Relaxed structures: TiS2I2

One point defect at a time was put into TiS2I2: S vacancy (site 1 of 2); Ti-on-I antisite. The perfect cell has 30 atoms. Its lattice was held, and the atoms relaxed.

TiS2I2 (C2/m), relaxed in r2SCAN+D3(BJ) (our DFT code):
{"group": "C2/m", "cell": {"a": 7.105, "b": 11.815, "c": 7.344, "beta": 110.62}, "sites": [["I", "8j", 0.2436, 0.201, 0.7607], ["S", "4i", 0.116, 0, 0.2806], ["S", "4i", 0.2169, 0.5, 0.8936], ["Ti", "4g", 0, 0.1328, 0]]}

TiS2I2 (C2/m), relaxed in rVV10 (our DFT code):
{"group": "C2/m", "cell": {"a": 7.152, "b": 11.932, "c": 7.302, "beta": 110.99}, "sites": [["I", "8j", 0.2451, 0.1996, 0.7564], ["S", "4i", 0.1184, 0, 0.2876], ["S", "4i", 0.2133, 0.5, 0.8902], ["Ti", "4g", 0, 0.1322, 0]]}

TiS2I2 (C2/m), relaxed in r2SCAN+D3(BJ)-ATM (our DFT code):
{"group": "C2/m", "cell": {"a": 7.121, "b": 11.829, "c": 7.392, "beta": 110.44}, "sites": [["I", "8j", 0.2439, 0.2012, 0.7621], ["S", "4i", 0.1149, 0, 0.2784], ["S", "4i", 0.218, 0.5, 0.8947], ["Ti", "4g", 0, 0.1329, 0]]}

TiS2I2 (C2/m), relaxed in HSE06+D3 (VASP):
{"group": "C2/m", "cell": {"a": 7.07, "b": 11.812, "c": 7.462, "beta": 109.98}, "sites": [["I", "8j", 0.2412, 0.203, 0.7666], ["S", "4i", 0.1133, 0, 0.2719], ["S", "4i", 0.2198, 0.5, 0.8982], ["Ti", "4g", 0, 0.1326, 0]]}

A neutral S vacancy (site 1 of 2) in TiS2I2 (C2/m), 30-atom cell, relaxed in r2SCAN+D3(BJ) (our DFT code):
29
Lattice="1.0223 -5.9076 6.8652 1.0223 5.9076 6.8652 -9.6356 0 6.9529" pbc="T T T"
S -2.676 0 4.998
I -0.188 -2.306 5.132
I -0.188 2.306 5.132
S -4.258 0 6.267
Ti -2.492 -1.572 6.91
Ti -2.492 1.572 6.91
S -0.743 0 7.589
S -8.777 0 8.217
I -1.225 -3.623 8.464
I -1.225 3.623 8.464
I -4.812 -2.406 8.6
I -4.812 2.406 8.6
S -2.339 0 8.845
S -5.121 0 11.855
I -2.711 -2.402 12.127
I -2.711 2.402 12.127
I -6.223 -3.656 12.243
I -6.223 3.656 12.243
S 0.324 0 12.849
S -6.766 0 13.046
Ti -8.614 -4.327 13.673
Ti -8.614 4.327 13.673
Ti -5.038 -1.569 13.793
Ti -5.038 1.569 13.793
S -3.298 0 14.515
I -7.39 -2.36 15.397
I -7.39 2.36 15.397
S -4.936 0 15.711
S -7.64 0 18.656

A neutral S vacancy (site 1 of 2) in TiS2I2 (C2/m), 30-atom cell, relaxed in rVV10 (our DFT code):
29
Lattice="1.0223 -5.9662 6.8083 1.0223 5.9662 6.8083 -9.705 0 6.9055" pbc="T T T"
S -2.7 0 4.916
I -0.169 -2.306 5.063
I -0.169 2.306 5.063
S -4.31 0 6.203
Ti -2.514 -1.579 6.86
Ti -2.514 1.579 6.86
S -0.738 0 7.553
S -8.839 0 8.189
I -1.261 -3.677 8.424
I -1.261 3.677 8.424
I -4.872 -2.413 8.567
I -4.872 2.413 8.567
S -2.364 0 8.826
S -5.165 0 11.722
I -2.718 -2.411 12
I -2.718 2.411 12
I -6.257 -3.706 12.123
I -6.257 3.706 12.123
S 0.295 0 12.71
S -6.839 0 12.931
Ti -8.686 -4.38 13.564
Ti -8.686 4.38 13.564
Ti -5.083 -1.578 13.689
Ti -5.083 1.578 13.689
S -3.315 0 14.424
I -7.47 -2.377 15.315
I -7.47 2.377 15.315
S -4.983 0 15.637
S -7.706 0 18.458

A neutral S vacancy (site 1 of 2) in TiS2I2 (C2/m), 30-atom cell, relaxed in r2SCAN+D3(BJ)-ATM (our DFT code):
29
Lattice="1.0305 -5.9143 6.9187 1.0305 5.9143 6.9187 -9.6509 0 6.9978" pbc="T T T"
S -2.676 0 5.048
I -0.187 -2.315 5.18
I -0.187 2.315 5.18
S -4.257 0 6.316
Ti -2.492 -1.574 6.959
Ti -2.492 1.574 6.959
S -0.743 0 7.636
S -8.794 0 8.26
I -1.219 -3.624 8.517
I -1.219 3.624 8.517
I -4.813 -2.412 8.651
I -4.813 2.412 8.651
S -2.339 0 8.893
S -5.119 0 11.958
I -2.708 -2.407 12.227
I -2.708 2.407 12.227
I -6.227 -3.657 12.341
I -6.227 3.657 12.341
S 0.343 0 12.956
S -6.765 0 13.149
Ti -8.62 -4.331 13.771
Ti -8.62 4.331 13.771
Ti -5.037 -1.571 13.895
Ti -5.037 1.571 13.895
S -3.298 0 14.616
I -7.394 -2.364 15.498
I -7.394 2.364 15.498
S -4.937 0 15.813
S -7.636 0 18.809

A neutral S vacancy (site 1 of 2) in TiS2I2 (C2/m), 30-atom cell, relaxed in HSE06+D3 (VASP):
29
Lattice="1.0307 -5.9062 7.0063 1.0307 5.9062 7.0063 -9.574 0 7.0749" pbc="T T T"
S -2.654 0 5.147
I -0.215 -2.341 5.278
I -0.215 2.341 5.278
S -4.218 0 6.402
Ti -2.47 -1.569 7.038
Ti -2.47 1.569 7.038
S -0.736 0 7.704
S -8.709 0 8.335
I -1.18 -3.595 8.598
I -1.18 3.595 8.598
I -4.743 -2.426 8.713
I -4.743 2.426 8.713
S -2.313 0 8.948
S -5.074 0 12.142
I -2.703 -2.417 12.408
I -2.703 2.417 12.408
I -6.187 -3.631 12.508
I -6.187 3.631 12.508
S 0.366 0 13.16
S -6.699 0 13.322
Ti -8.537 -4.329 13.949
Ti -8.537 4.329 13.949
Ti -4.986 -1.566 14.057
Ti -4.986 1.566 14.057
S -3.265 0 14.77
I -7.297 -2.383 15.647
I -7.297 2.383 15.647
S -4.884 0 15.956
S -7.561 0 19.094

A neutral Ti-on-I antisite in TiS2I2 (C2/m), 30-atom cell, spin-polarized, relaxed in r2SCAN+D3(BJ) (our DFT code):
30
Lattice="1.0223 -5.9076 6.8652 1.0223 5.9076 6.8652 -9.6356 0 6.9529" pbc="T T T"
S 0.034 -0.104 1.898
S -2.814 0.192 4.713
I -0.154 -2.264 5.076
I -0.297 2.234 5.364
S -4.403 -0.06 5.957
Ti -2.349 -1.341 6.457
Ti 0.919 -4.431 6.781
Ti 0.78 4.489 6.752
Ti -2.716 1.448 6.882
S -8.026 0.021 7.58
S -1.033 -0.01 7.912
Ti -3.792 -3.005 8.324
I -1.311 3.483 8.525
I -1.187 -3.475 8.618
I -4.905 2.377 8.578
S -2.887 -0.427 8.727
I -6.3 -2.412 8.891
S 1.727 0.034 11.638
S -5.333 -0.081 11.889
I -6.337 -3.663 12.233
I -2.853 -2.269 12.186
I -6.501 3.356 12.232
I -2.795 2.338 12.364
S 0.096 0.073 12.852
S -6.977 -0.083 13.086
Ti -5.215 -1.614 13.783
Ti -5.123 1.358 13.805
S -3.252 0.455 15.152
I -7.459 -2.424 15.485
S -5.154 -0.104 15.741

A neutral Ti-on-I antisite in TiS2I2 (C2/m), 30-atom cell, spin-polarized, relaxed in rVV10 (our DFT code) (doubtful):
30
Lattice="1.0223 -5.9662 6.8083 1.0223 5.9662 6.8083 -9.705 0 6.9055" pbc="T T T"
S 0.027 -0.129 1.927
S -2.827 0.203 4.623
I -0.136 -2.284 5.005
I -0.259 2.213 5.338
S -4.458 -0.071 5.859
Ti -2.371 -1.354 6.384
Ti 0.91 -4.475 6.723
Ti 0.78 4.533 6.695
Ti -2.765 1.451 6.833
S -8.073 0.041 7.547
S -1.081 -0.017 7.902
Ti -3.821 -3.033 8.26
I -1.363 3.538 8.482
I -1.2 -3.524 8.583
I -4.963 2.387 8.554
S -2.985 -0.49 8.684
I -6.331 -2.401 8.832
S -5.371 -0.067 11.755
I -6.37 -3.714 12.123
I -2.864 -2.283 12.064
I -6.534 3.412 12.103
I -2.801 2.343 12.225
S 0.07 0.06 12.719
S -7.042 -0.077 12.973
Ti -5.252 -1.614 13.683
Ti -5.157 1.383 13.696
S -3.264 0.47 15.08
I -7.544 -2.42 15.399
S -5.208 -0.086 15.664
S -7.973 0.036 18.401

A neutral Ti-on-I antisite in TiS2I2 (C2/m), 30-atom cell, spin-polarized, relaxed in r2SCAN+D3(BJ)-ATM (our DFT code):
30
Lattice="1.0305 -5.9143 6.9187 1.0305 5.9143 6.9187 -9.6509 0 6.9978" pbc="T T T"
S 0.032 -0.1 1.901
S -2.81 0.203 4.758
I -0.15 -2.267 5.126
I -0.296 2.243 5.416
S -4.402 -0.053 5.996
Ti -2.35 -1.338 6.496
Ti 0.931 -4.437 6.839
Ti 0.785 4.494 6.811
Ti -2.719 1.452 6.933
S -8.041 0.014 7.629
S -1.039 -0.014 7.96
Ti -3.797 -3.002 8.36
I -4.911 2.376 8.627
I -1.302 3.483 8.587
I -1.192 -3.482 8.676
S -2.896 -0.434 8.769
I -6.304 -2.423 8.952
S 1.745 0.032 11.751
S -5.331 -0.086 11.99
I -6.342 -3.664 12.327
I -2.843 -2.264 12.301
I -6.507 3.355 12.335
I -2.792 2.346 12.459
S 0.114 0.077 12.964
S -6.975 -0.086 13.188
Ti -5.215 -1.622 13.882
Ti -5.119 1.356 13.903
S -3.245 0.465 15.25
I -7.462 -2.43 15.59
S -5.144 -0.107 15.837
